Relaxed structures: amorphous SiO2/HfO2 with an oxide layer of 50% Ho and 50% Tc

Each slab has the added oxide between SiO2 below and HfO2 above. Learned potentials melted, quenched and relaxed it. DFT then relaxed only its middle, for up to 12 steps.

A slab (Hf24Ho4O116Si24Tc4), relaxed in r2SCAN:
172
Lattice="10.5 0 0 0 10.5 0 0 0 31" pbc="T T F"
O 1.002 2.716 5.412
O 2.278 7.878 5.434
O 2.104 0.169 5.475
O 9.487 4.816 5.529
O 1.642 5.239 5.541
O 3.65 2.209 5.677
O 10.461 9.365 5.736
Si 2.14 1.703 6.027
Si 0.465 4.179 5.954
Si 1.547 9.244 6.016
O 4.192 6.049 6.119
Si 2.596 6.413 6.139
O 9.032 7.354 6.12
O 7.857 9.764 6.083
O 6.905 5.936 6.177
O 5.622 3.816 6.276
O 6.033 1.217 6.449
Si 8.516 5.862 6.39
Si 9.152 8.893 6.548
Si 4.952 2.414 6.625
Si 5.515 5.344 6.792
Si 6.982 0.121 7.151
O 0.287 3.91 7.544
O 1.738 9.137 7.619
O 2.01 1.713 7.663
O 2.138 6.531 7.694
O 8.753 5.523 7.954
O 6.092 9.52 7.981
O 8.085 0.843 8.134
O 4.447 2.524 8.175
O 9.304 9.105 8.183
O 5.449 5.414 8.428
O 3.814 0.083 8.543
Si 2.284 7.912 8.516
Si 9.769 4.477 8.644
Si 3.244 1.565 8.705
O 3.886 8.082 8.765
Si 4.805 9.402 8.952
Si 8.931 10.355 9.137
O 0.347 5.216 9.686
O 10.258 0.371 9.932
O 8.768 3.836 9.853
O 1.508 7.966 9.891
Si 5.552 5.547 10.022
O 2.926 1.874 10.218
O 6.725 6.731 10.204
O 7.831 9.987 10.231
O 5.113 9.108 10.547
O 4.248 6.358 10.622
O 5.794 4.165 10.801
Si 0.841 5.064 11.233
O 2.039 3.998 11.406
Si 8.646 4.332 11.435
Si 4.551 7.774 11.392
Si 0.105 0.236 11.545
Si 1.629 7.995 11.493
Si 2.348 2.417 11.65
Si 7.169 7.089 11.736
O 1.121 6.514 11.928
O 0.792 9.306 11.939
Si 7.793 10.048 11.852
O 1.036 1.492 11.966
Ho 5.551 2.338 12.037
O 8.051 5.748 12.012
O 10.133 4.365 12.052
O 3.139 8.213 12.055
O 7.958 8.431 12.18
O 9.195 0.26 12.336
O 6.568 0.442 12.33
O 7.919 3.17 12.36
O 5.71 7.346 12.483
O 3.542 2.246 12.679
Si 7.717 3.2 13.976
O 6.147 2.772 14.149
O 7.371 4.788 14.547
O 4.673 10.391 14.624
O 4.306 4.482 14.831
O 10.078 9.885 14.902
O 8.732 2.536 14.988
Tc 5.829 4.485 15.515
O 9.903 5.506 15.467
O 1.397 1.228 16.044
Tc 5.2 10.293 16.196
Tc 0.276 10.402 16.319
O 6.718 0.577 16.388
O 5.978 5.974 16.404
O 5.448 8.643 16.631
O 6.142 3.279 16.712
Ho 8.143 2.289 17.026
O 1.13 9.137 16.981
Tc 10.227 5.591 17.09
O 4.01 0.571 17.241
O 0.848 3.951 17.246
O 1.15 6.47 17.221
Hf 2.307 2.756 17.284
O 9.515 0.446 17.488
O 3.764 3.918 17.646
O 9.036 6.9 17.661
O 8.954 4.164 17.763
Ho 6.65 7.238 18.113
O 2.46 2.154 19.151
O 7.868 2.049 19.285
O 7.888 8.913 19.305
O 5.286 5.863 19.401
O 5.323 8.742 19.401
O 7.845 5.776 19.541
O 2.689 8.959 19.523
Ho 3.904 0.317 19.633
O 10.32 2.104 19.613
O 5.119 2.226 19.591
O 10.422 5.586 19.562
O 2.732 5.7 19.596
O 10.403 9.116 19.621
Hf 3.943 3.969 19.681
Hf 9.198 0.317 19.805
Hf 9.13 3.874 19.817
Hf 9.22 7.364 19.911
Hf 3.795 7.361 20.03
Hf 1.27 2.114 21.041
Hf 6.515 2.078 20.981
Hf 6.559 9.082 21.037
O 7.708 0.316 21.143
O 2.461 3.776 21.146
Hf 1.325 5.575 21.082
Hf 6.538 5.627 21.098
Hf 1.339 9.133 21.071
O 2.385 0.429 21.179
O 7.662 3.821 21.195
O 5.219 0.275 21.434
O 5.161 4.013 21.445
O 7.728 7.413 21.375
O 10.378 0.36 21.503
O 10.424 3.89 21.509
O 10.447 7.323 21.52
O 2.424 7.362 21.495
O 5.164 7.349 21.567
O 1.071 2.118 23.184
O 6.317 2.114 23.172
O 1.074 5.616 23.191
O 6.32 5.621 23.175
O 1.071 9.111 23.184
O 6.319 9.113 23.179
O 3.791 2.107 23.372
O 9.046 2.116 23.374
O 3.796 5.609 23.381
O 9.047 5.613 23.378
O 3.794 9.107 23.378
O 9.045 9.114 23.372
Hf 4.908 0.359 23.661
Hf 10.162 0.364 23.664
Hf 4.907 3.858 23.656
Hf 10.164 3.865 23.673
Hf 4.913 7.359 23.666
Hf 10.165 7.364 23.669
Hf 2.326 2.106 24.769
Hf 7.574 2.113 24.758
Hf 2.329 5.606 24.774
Hf 7.574 5.613 24.761
Hf 2.326 9.105 24.77
Hf 7.577 9.114 24.761
O 1.035 0.363 25.135
O 6.282 0.369 25.13
O 1.035 3.858 25.147
O 6.282 3.866 25.124
O 1.034 7.365 25.146
O 6.284 7.364 25.14
O 3.478 0.356 25.194
O 8.724 0.363 25.187
O 3.478 3.853 25.191
O 8.722 3.862 25.194
O 3.478 7.355 25.196
O 8.724 7.365 25.187

A slab (Hf24Ho4O116Si24Tc4), relaxed in r2SCAN:
172
Lattice="10.5 0 0 0 10.5 0 0 0 31" pbc="T T F"
O 3.56 4.599 5.325
O 1.228 3.155 5.527
O 6.222 5.467 5.579
O 5.62 2.829 5.651
O 1.014 5.761 5.677
O 0.452 0.403 5.922
O 6.392 0.08 6.036
Si 5.069 4.354 5.971
Si 2.032 4.522 5.976
O 8.871 6.285 5.992
O 6.923 8.059 6.1
O 0.21 8.219 6.182
Si 7.275 6.494 6.334
Si 0.953 1.858 6.489
Si 10.4 6.647 6.479
Si 6.131 1.59 6.603
Si 7.186 9.444 6.915
Si 10.399 9.663 6.855
O 8.786 9.761 7.025
O 2.431 1.623 7.098
O 7.603 1.926 7.162
O 10.278 2.245 7.543
O 4.848 4.446 7.578
O 2.263 4.556 7.588
O 5.017 1.381 7.756
O 8.531 4.134 7.918
O 7.056 6.276 7.925
Si 8.781 2.547 8.05
O 0.083 6.417 8.089
Si 3.51 1.493 8.29
O 0.661 9.747 8.3
O 6.623 9.384 8.45
Si 3.548 4.322 8.547
Si 7.683 5.137 8.856
O 3.064 0.186 9.099
O 3.448 2.837 9.195
O 8.617 2.069 9.569
Si 10.197 6.443 9.633
Si 1.681 9.98 9.563
O 6.569 4.431 9.76
O 3.594 5.359 9.753
O 8.731 5.842 9.852
Si 6.424 9.353 10.088
O 0.713 5.443 10.414
O 10.235 7.891 10.378
O 2.311 8.702 10.395
O 0.857 0.466 10.536
O 4.871 9.242 10.532
O 6.955 0.294 10.64
O 7.134 8.073 10.822
Si 7.928 1.553 10.938
Si 3.662 8.522 11.32
Si 6.548 4.286 11.383
Si 3.838 5.403 11.351
O 4.064 6.974 11.601
O 7.173 2.815 11.658
O 4.994 4.392 11.825
O 9.114 1.06 11.896
Si 0.15 0.558 11.993
Si 1.085 5.514 11.968
Si 10.301 8.038 12.017
O 7.265 5.568 12.05
O 2.538 4.898 12.201
Si 7.377 7.208 12.216
O 0.983 7.022 12.53
O 0.096 9.514 12.535
O 8.942 7.44 12.613
O 10.447 4.623 12.793
O 3.368 9.135 12.792
O 0.936 1.523 12.974
O 6.497 7.673 13.444
O 6.559 2.289 14.348
Si 3.608 9.198 14.394
Tc 10.058 4.644 14.56
O 5.026 10.041 14.595
O 3.953 1.826 14.791
O 8.581 3.907 14.809
Ho 1.633 1.613 14.899
O 2.377 10.053 15.043
O 10.035 6.215 15.143
Tc 5.569 1.296 15.253
O 0.84 3.751 15.281
O 3.931 7.922 15.303
Ho 6.395 8.364 15.425
O 7.149 0.005 15.652
O 0.008 0.447 16.05
O 8.66 8.324 16.369
O 1.333 7.714 16.609
Hf 1.349 9.614 16.809
O 5.631 1.735 16.873
Hf 8.662 10.185 16.91
O 2.347 2.225 17.073
O 5.651 7.356 17.204
O 8.602 2.106 17.326
O 3.229 4.941 17.34
O 9.709 4.765 17.358
O 6.961 4.325 17.481
Ho 3.393 7.286 17.522
Ho 10.063 7.06 17.776
Tc 8.443 3.699 17.937
O 2.93 9.644 17.969
Tc 2.984 3.428 18.14
O 10.363 9.403 18.282
O 7.369 9.564 18.379
O 4.407 2.849 18.836
O 1.452 6.698 19.14
Hf 6.266 7.305 19.052
O 8.338 6.727 19.26
O 1.911 3.664 19.462
O 5.394 5.619 19.508
O 4.309 8.111 19.493
O 8.566 3.629 19.655
O 1.804 0.92 19.812
O 8.975 0.926 19.871
Hf 3.476 9.88 19.909
O 5.349 0.265 19.999
Hf 0.19 10.155 20.213
Hf 7.387 10.046 20.275
O 6.788 8.258 20.84
O 1.801 8.911 20.789
O 9.22 8.964 20.91
O 6.465 3.292 21.143
Hf 1.771 6.896 21.066
Hf 1.861 2.305 21.349
Hf 5.239 4.917 21.288
Hf 8.553 7.078 21.279
Hf 5.219 1.778 21.376
Hf 8.93 2.317 21.364
O 0.113 3.298 21.405
O 3.756 3.251 21.387
O 3.434 5.941 21.747
O 10.446 6.314 21.694
O 3.43 0.682 21.783
O 7.116 0.868 21.847
O 0.037 0.852 21.861
O 7.016 5.833 21.858
O 1.737 2.018 23.469
O 5.24 2.022 23.467
O 8.731 2.024 23.471
O 1.753 7.267 23.463
O 5.247 7.271 23.463
O 8.739 7.272 23.469
O 1.746 4.74 23.662
O 5.246 4.742 23.665
O 8.745 4.746 23.672
O 1.742 9.992 23.659
O 5.246 9.995 23.657
O 8.744 9.994 23.661
Hf 3.494 0.609 23.947
Hf 6.994 0.613 23.95
Hf 3.497 5.858 23.949
Hf 10.493 0.608 23.952
Hf 6.994 5.861 23.955
Hf 10.498 5.855 23.952
Hf 1.748 8.52 25.047
Hf 5.247 8.523 25.047
Hf 1.743 3.272 25.055
Hf 5.242 3.272 25.055
Hf 8.741 3.273 25.059
Hf 8.745 8.525 25.052
O 3.492 1.978 25.422
O 6.987 1.98 25.427
O 10.487 1.976 25.425
O 0.003 7.226 25.419
O 3.501 7.229 25.42
O 6.991 7.231 25.427
O 3.491 4.421 25.48
O 6.992 4.423 25.484
O 10.497 4.418 25.485
O 3.495 9.671 25.472
O 6.997 9.674 25.475
O 10.495 9.667 25.478

A slab (Hf24Ho4O116Si24Tc4), relaxed in r2SCAN:
172
Lattice="10.5 0 0 0 10.5 0 0 0 31" pbc="T T F"
O 8.038 7.598 5.407
O 9.515 9.741 5.43
O 1.297 8.131 5.493
O 1.614 5.299 5.61
O 1.598 0.231 5.657
O 8.597 4.931 5.793
O 2.584 2.646 5.907
O 6.602 9.758 5.886
Si 8.099 9.102 6.037
Si 0.568 9.525 5.99
Si 1.216 6.733 6.333
O 4.185 0.449 6.368
O 0.085 3.268 6.405
Si 1.607 3.85 6.415
Si 8.619 6.443 6.371
Si 2.69 1.112 6.49
O 10.165 6.702 6.773
Si 9.147 3.828 6.868
O 7.977 2.748 7.034
Si 5.559 10.349 7.026
O 8.351 9.051 7.649
O 0.426 9.484 7.617
O 7.773 6.522 7.744
O 2.138 6.81 7.668
O 6.371 1.012 7.773
O 2.039 4.202 7.933
O 2.243 1.185 8.059
O 9.152 0.88 8.234
Si 7.746 1.691 8.23
O 5.19 9.317 8.258
O 9.245 4.48 8.377
Si 9.56 9.828 8.404
Si 2.451 5.575 8.681
Si 8.066 5.465 8.924
O 4.051 5.562 8.927
O 6.657 4.666 9.004
Si 2.268 0.813 9.641
O 7.479 2.193 9.76
Si 5.286 4.934 9.806
Si 4.809 9.723 9.763
O 9.581 9.218 9.886
O 3.231 10.01 9.874
O 1.735 5.678 10.126
O 0.819 0.47 10.25
O 5.473 0.611 10.291
O 2.854 2.111 10.423
O 8.179 6.096 10.381
O 5.252 3.415 10.525
O 5.45 8.479 10.524
Si 6.135 2.01 10.63
Si 0.093 9.728 11.077
O 5.411 5.84 11.207
O 1.284 8.626 11.303
O 10.086 4.989 11.588
Si 1.164 5.267 11.611
Si 5.302 7.475 11.767
Si 8.808 5.905 11.873
Si 2.611 2.534 11.989
O 1.618 3.787 12.019
O 3.75 7.576 12.152
O 6.44 1.979 12.26
O 9.267 7.318 12.387
Si 2.21 7.967 12.446
O 9.725 10.056 12.366
O 2.121 1.139 12.683
O 1.587 6.454 12.667
O 3.87 3.103 12.776
O 6.413 7.779 12.847
Ho 5.645 4.092 12.878
O 7.797 5.094 12.933
O 4.584 0.208 13.183
Ho 8.278 8.85 13.403
Si 5.883 1.094 13.601
O 2.367 9.15 13.588
Si 2.978 0.173 13.679
O 7.129 0.205 14.153
O 5.558 2.332 14.638
O 5.904 5.342 14.66
O 8.665 6.82 14.676
O 0.913 4.659 15.019
Tc 7.625 5.501 14.999
O 2.952 0.843 15.128
O 8.416 4.051 15.481
O 8.121 8.944 15.783
O 5.421 0.099 15.913
O 3.706 8.477 16.037
Hf 4.29 1.912 16.251
Tc 7.078 10.298 16.32
O 2.893 3.429 16.57
Tc 1.33 4.256 16.585
O 7.925 1.184 16.742
O 7.316 6.019 16.747
O 0.05 3.295 17.262
O 1.419 5.692 17.485
Tc 3.238 9.174 17.485
O 3.512 0.391 17.562
O 1.592 8.89 17.719
O 5.396 2.322 17.811
O 6.695 9.421 17.8
Ho 8.373 4.177 17.943
Hf 8.156 7.683 17.925
O 9.284 6.091 18.435
O 9.591 8.783 18.38
O 4.194 8.422 18.757
O 7.063 3.753 19.581
O 7.081 7.705 19.63
O 9.573 3.896 19.705
O 1.708 0.333 19.783
O 9.63 0.558 19.845
Hf 5.751 2.162 19.816
O 1.679 4.13 19.811
O 6.955 0.418 19.881
Hf 0.312 5.638 19.933
O 1.257 7.452 19.914
Hf 0.253 9.359 19.915
O 4.492 0.508 20.131
Ho 0.438 2.227 20.162
Hf 5.654 9.328 20.152
O 4.298 2.989 20.779
O 3.88 5.909 21.05
Hf 8.131 3.952 21.349
O 9.328 5.876 21.256
O 9.289 8.997 21.302
Hf 2.893 0.329 21.366
Hf 8.314 0.519 21.377
Hf 2.945 4.194 21.392
Hf 2.708 7.416 21.408
O 4.052 8.944 21.38
Hf 7.98 7.349 21.467
O 9.36 2.284 21.704
O 1.835 2.154 21.836
O 6.829 2.226 21.768
O 1.522 9.282 21.832
O 1.413 5.722 21.872
O 6.896 5.659 21.9
O 6.746 9.163 21.855
O 2.718 0.455 23.505
O 7.969 0.455 23.509
O 2.716 3.955 23.507
O 7.968 3.954 23.511
O 2.719 7.455 23.504
O 7.97 7.454 23.51
O 0.19 0.455 23.698
O 5.441 0.455 23.702
O 0.188 3.955 23.702
O 5.438 3.953 23.701
O 0.19 7.455 23.701
O 5.442 7.454 23.701
Hf 1.304 2.206 23.989
Hf 6.556 2.205 23.994
Hf 1.304 5.706 23.988
Hf 6.555 5.703 23.992
Hf 1.306 9.205 23.986
Hf 6.556 9.204 23.991
Hf 3.968 0.453 25.091
Hf 9.221 0.453 25.093
Hf 3.967 3.952 25.092
Hf 9.219 3.954 25.096
Hf 3.969 7.453 25.089
Hf 9.219 7.454 25.094
O 2.673 2.206 25.464
O 5.115 2.204 25.519
O 7.925 2.206 25.469
O 10.366 2.203 25.515
O 2.672 5.709 25.462
O 5.113 5.702 25.514
O 7.923 5.706 25.468
O 10.366 5.705 25.516
O 2.674 9.208 25.461
O 5.115 9.203 25.514
O 7.924 9.207 25.467
O 10.367 9.205 25.514

A slab (Hf24Ho4O116Si24Tc4), relaxed in r2SCAN:
172
Lattice="10.5 0 0 0 10.5 0 0 0 31" pbc="T T F"
O 3.55 8.438 5.341
O 6.117 7.909 5.403
O 0.806 8.001 5.536
O 8.722 7.001 5.574
O 2.307 5.9 5.783
O 5.354 0.035 6.001
O 6.654 5.325 6.044
Si 2.321 7.546 5.964
Si 4.986 8.916 6.028
Si 7.18 6.887 6.134
O 6.625 2.439 6.405
Si 10.06 7.42 6.44
Si 6.469 0.862 6.925
O 7.717 10.283 6.869
O 0.992 3.598 6.977
Si 6.401 3.985 6.986
Si 1.484 5.181 7.031
O 0.138 6.085 7.201
O 9.618 8.591 7.492
O 4.889 4.062 7.556
O 7.299 7.582 7.619
O 2.421 7.739 7.578
O 4.834 8.659 7.634
Si 8.091 9.01 7.857
O 7.447 4.266 8.186
Si 1.266 2.675 8.311
O 2.571 5.163 8.257
O 0.709 1.144 8.424
Si 3.432 8.661 8.429
O 2.777 10.134 8.421
O 2.889 2.609 8.502
O 6.251 1.048 8.55
Si 3.678 4.028 8.623
O 8.066 9.767 9.298
Si 1.563 0.139 9.372
O 8.416 2.091 9.562
O 0.704 3.577 9.587
Si 7.43 0.776 9.67
Si 7.665 3.579 9.655
O 0.489 9.47 9.718
O 3.358 7.987 9.9
O 4.194 4.335 10.096
O 9.794 6.98 10.259
O 6.358 3.059 10.428
O 8.241 4.818 10.504
O 2.136 0.842 10.716
O 2.017 5.696 10.694
Si 0.03 8.349 10.754
Si 1.186 4.344 10.958
Si 2.659 7.13 11.129
O 6.484 8.097 11.104
O 7.117 0.328 11.229
Si 5.085 3.629 11.272
Si 9.232 5.804 11.27
O 1.318 7.982 11.635
Si 7.365 9.273 11.638
O 4.29 2.254 11.68
O 9.296 8.968 11.74
O 10.402 4.849 11.809
Si 2.741 1.847 11.854
O 1.905 3.231 11.878
O 3.69 6.99 12.294
O 5.5 4.666 12.381
O 8.553 6.584 12.56
Ho 5.685 6.791 12.792
Si 8.922 8.076 13.193
O 2.592 1.095 13.267
O 7.526 8.929 13.263
O 5.019 8.097 14.396
O 9.941 8.091 14.352
O 8.993 4.074 14.521
O 1.009 5.364 14.69
Si 2.413 0.616 14.778
O 2.616 9.486 14.825
O 0.714 0.726 15.005
O 6.37 5.638 15.129
Si 3.761 8.393 15.265
O 6.306 2.874 15.482
Tc 10.282 4.483 15.522
O 6.956 9.735 15.694
O 3.115 1.435 15.928
O 2.942 7.147 15.865
Ho 0.722 7.442 15.993
Tc 6.018 4.357 16.201
O 0.4 3.054 16.25
Tc 10.389 0.599 16.599
O 8.893 1.32 16.733
O 4.325 4.43 16.722
O 9.793 5.711 16.657
O 4.381 9.227 16.653
O 10.111 9.426 16.734
Tc 6.078 9.582 17.085
O 6.895 4.479 17.677
O 6.218 0.627 17.845
Ho 3.178 2.652 17.773
O 0.99 0.982 17.874
O 6.657 8.164 17.867
Ho 3.156 6.206 17.953
O 1.393 7.592 17.992
O 2.004 4.412 18.114
O 4.887 2.715 19.383
O 4.916 6.18 19.444
O 10.322 6.06 19.741
O 5.029 9.576 19.677
O 10.269 9.661 19.729
O 2.344 2.376 19.75
O 7.439 2.612 19.822
O 10.335 2.632 19.778
O 2.268 9.671 19.83
O 7.45 6.13 19.856
O 2.321 6.197 19.949
O 7.504 9.655 19.857
Hf 0.968 4.39 20.02
Hf 6.313 4.375 19.978
Hf 0.977 7.924 19.994
Hf 6.275 0.856 20.074
Hf 6.287 7.89 20.101
Hf 0.938 0.827 20.182
Hf 3.659 2.631 21.267
Hf 8.903 2.644 21.289
Hf 3.711 6.138 21.342
Hf 8.933 6.107 21.275
Hf 3.64 9.611 21.262
Hf 8.913 9.613 21.304
O 4.795 0.932 21.427
O 4.834 4.379 21.388
O 4.829 7.832 21.513
O 10.016 7.863 21.487
O 10.013 0.876 21.608
O 10.019 4.368 21.567
O 7.492 0.883 21.738
O 2.272 4.294 21.667
O 7.489 4.354 21.701
O 2.284 7.919 21.737
O 7.507 7.891 21.745
O 2.272 0.876 21.778
O 3.411 2.629 23.414
O 8.66 2.626 23.413
O 3.412 6.117 23.413
O 8.66 6.123 23.412
O 3.414 9.618 23.408
O 8.666 9.62 23.412
O 0.881 2.621 23.603
O 6.131 2.623 23.607
O 0.882 6.12 23.604
O 6.133 6.121 23.609
O 0.886 9.621 23.611
O 6.137 9.619 23.601
Hf 1.998 0.873 23.893
Hf 7.249 0.873 23.889
Hf 2.001 4.372 23.895
Hf 7.25 4.372 23.895
Hf 2.001 7.87 23.891
Hf 7.253 7.87 23.894
Hf 4.663 2.621 24.999
Hf 9.912 2.621 24.997
Hf 4.663 6.119 25
Hf 9.914 6.12 24.998
Hf 4.666 9.618 24.992
Hf 9.913 9.62 25
O 0.557 0.873 25.422
O 3.366 0.873 25.364
O 5.808 0.868 25.414
O 8.614 0.875 25.365
O 0.561 4.369 25.421
O 3.368 4.378 25.373
O 5.812 4.368 25.424
O 8.618 4.378 25.37
O 0.563 7.869 25.42
O 3.37 7.871 25.363
O 5.813 7.873 25.421
O 8.62 7.873 25.37

A slab (Hf24Ho4O116Si24Tc4), relaxed in r2SCAN:
172
Lattice="10.5 0 0 0 10.5 0 0 0 31" pbc="T T F"
O 10.174 3.996 5.355
O 0.719 6.55 5.423
O 10.313 9.225 5.516
O 9.475 1.37 5.747
O 7.575 3.194 5.657
O 2.319 4.42 5.734
O 6.128 1.006 5.833
O 4.923 3.544 6.008
Si 0.816 5 5.988
Si 9.132 2.937 6.064
Si 0.765 8.012 6.127
O 2.261 8.677 6.187
Si 6.217 2.586 6.334
O 4.152 6.164 6.276
Si 10.264 0.127 6.4
O 5.412 8.695 6.41
Si 3.755 4.588 6.507
O 3.888 0.28 6.587
O 1.303 0.606 6.616
Si 5.433 10.312 6.728
Si 2.505 10.096 6.989
Si 4.936 7.294 7.152
O 0.504 5.069 7.586
O 6.242 6.45 7.6
O 9.269 3.171 7.668
O 0.287 7.834 7.671
O 9.679 10.195 7.863
O 6.409 2.52 7.96
O 8.171 8.088 8.021
O 3.454 4.271 8.07
O 6.099 10.469 8.21
Si 9.619 8.668 8.421
Si 9.75 4.507 8.453
O 4.032 7.667 8.457
O 8.523 5.543 8.579
Si 7.463 6.754 8.592
O 2.544 9.824 8.581
Si 6.594 1.3 9.021
O 8.121 0.977 9.544
Si 3.356 8.678 9.543
Si 3.266 4.548 9.669
O 10.043 3.988 9.913
O 6.817 7.128 10.023
O 9.921 8.635 9.998
O 2.908 6.016 10.149
O 2.103 3.528 10.247
O 4.673 4.092 10.409
O 6.091 1.295 10.624
O 2.089 8.503 10.619
O 3.481 1.092 10.68
O 4.645 8.657 10.65
Si 7.568 0.528 11.021
Si 0.669 3.613 10.98
Si 6.197 8.188 11.086
Si 0.54 8.763 11.146
O 7.157 9.49 11.148
O 0.299 2.244 11.725
Si 5.163 4.369 11.941
O 0.354 10.14 11.933
O 0.59 4.882 11.987
O 6.63 5.017 12.019
Tc 4.128 1.582 12.15
O 0.375 7.459 12.107
O 8.546 0.957 12.2
Ho 2.635 6.734 12.177
Si 10.158 1.002 12.539
O 5.4 2.845 12.542
O 6.426 7.488 12.539
O 3.955 5.066 12.782
O 2.868 2.396 12.941
Si 10.445 6.066 12.939
O 4.52 0.218 13.093
Si 7.154 6.105 13.144
O 8.839 6.107 13.068
O 3.198 8.291 13.395
O 1.147 6.016 14.024
O 10.319 1.1 14.114
Ho 2.662 4.424 14.645
O 6.65 5.765 14.582
O 2.249 0.543 14.771
Hf 3.414 9.514 14.806
O 1.352 2.966 15.191
Si 0.955 1.407 15.306
O 4.754 4.249 15.484
O 5.386 9.797 15.496
O 7.809 0.662 15.767
O 7.446 3.5 15.862
Tc 6.281 4.606 16.318
O 2.599 8.684 16.337
O 2.73 5.654 16.589
Tc 6.685 10.243 16.576
O 0.482 0.945 16.762
O 7.001 6.047 17.019
O 7.454 8.84 17.169
O 2.972 3.171 17.567
O 0.606 4.391 17.759
O 4.797 7.468 17.826
O 6.019 0.628 17.916
O 5.761 3.983 17.911
Tc 2.357 4.679 17.982
Hf 2.934 7.995 18.094
Hf 6.563 7.308 18.694
Ho 0.287 0.392 18.833
O 1.639 6.541 18.854
O 1.328 8.976 19.07
O 3.599 5.186 19.208
O 8.49 6.907 19.181
O 8.245 4.266 19.383
O 3.729 9.447 19.357
Hf 10.163 3.899 19.507
O 9.547 2.001 19.594
O 9.328 9.437 19.56
O 4.429 2.175 19.769
Hf 10.368 7.611 19.754
Hf 5.17 0.226 19.917
O 6.439 8.981 19.874
Hf 5.304 4.114 20.035
O 1.674 3.599 20.117
O 6.194 5.99 20.16
O 10.347 5.675 20.465
O 1.653 0.7 20.581
O 6.82 0.744 20.892
Hf 8.153 5.597 20.94
Hf 2.832 2.217 21.088
Hf 8.168 2.253 21.137
Ho 2.243 5.862 21.113
Hf 2.499 9.209 21.097
Hf 8.062 9.458 21.093
O 6.696 3.689 21.314
O 1.067 7.817 21.366
O 3.66 7.574 21.482
O 4.004 0.374 21.601
O 3.893 4.064 21.566
O 8.863 7.578 21.563
O 9.197 0.522 21.706
O 9.336 3.87 21.658
O 2.729 2.265 23.246
O 2.721 5.751 23.249
O 2.728 9.255 23.247
O 7.98 9.255 23.248
O 7.98 2.268 23.25
O 7.971 5.752 23.25
O 0.004 2.257 23.44
O 5.255 2.26 23.443
O 5.247 5.76 23.45
O 10.498 5.754 23.445
O 0.004 9.252 23.437
O 5.25 9.256 23.444
Hf 4.139 0.51 23.732
Hf 9.39 0.504 23.73
Hf 4.134 4.008 23.735
Hf 9.38 4.004 23.736
Hf 4.134 7.507 23.736
Hf 9.385 7.503 23.733
Hf 1.471 2.256 24.828
Hf 6.722 2.26 24.833
Hf 1.466 5.752 24.832
Hf 6.718 5.757 24.836
Hf 1.47 9.252 24.828
Hf 6.72 9.257 24.83
O 2.762 0.508 25.197
O 8.013 0.509 25.197
O 2.758 4.006 25.206
O 8.008 4.008 25.211
O 2.758 7.505 25.203
O 8.01 7.505 25.201
O 0.323 0.502 25.255
O 5.574 0.508 25.258
O 0.316 4.003 25.262
O 5.566 4.008 25.265
O 0.319 7.505 25.261
O 5.569 7.511 25.266
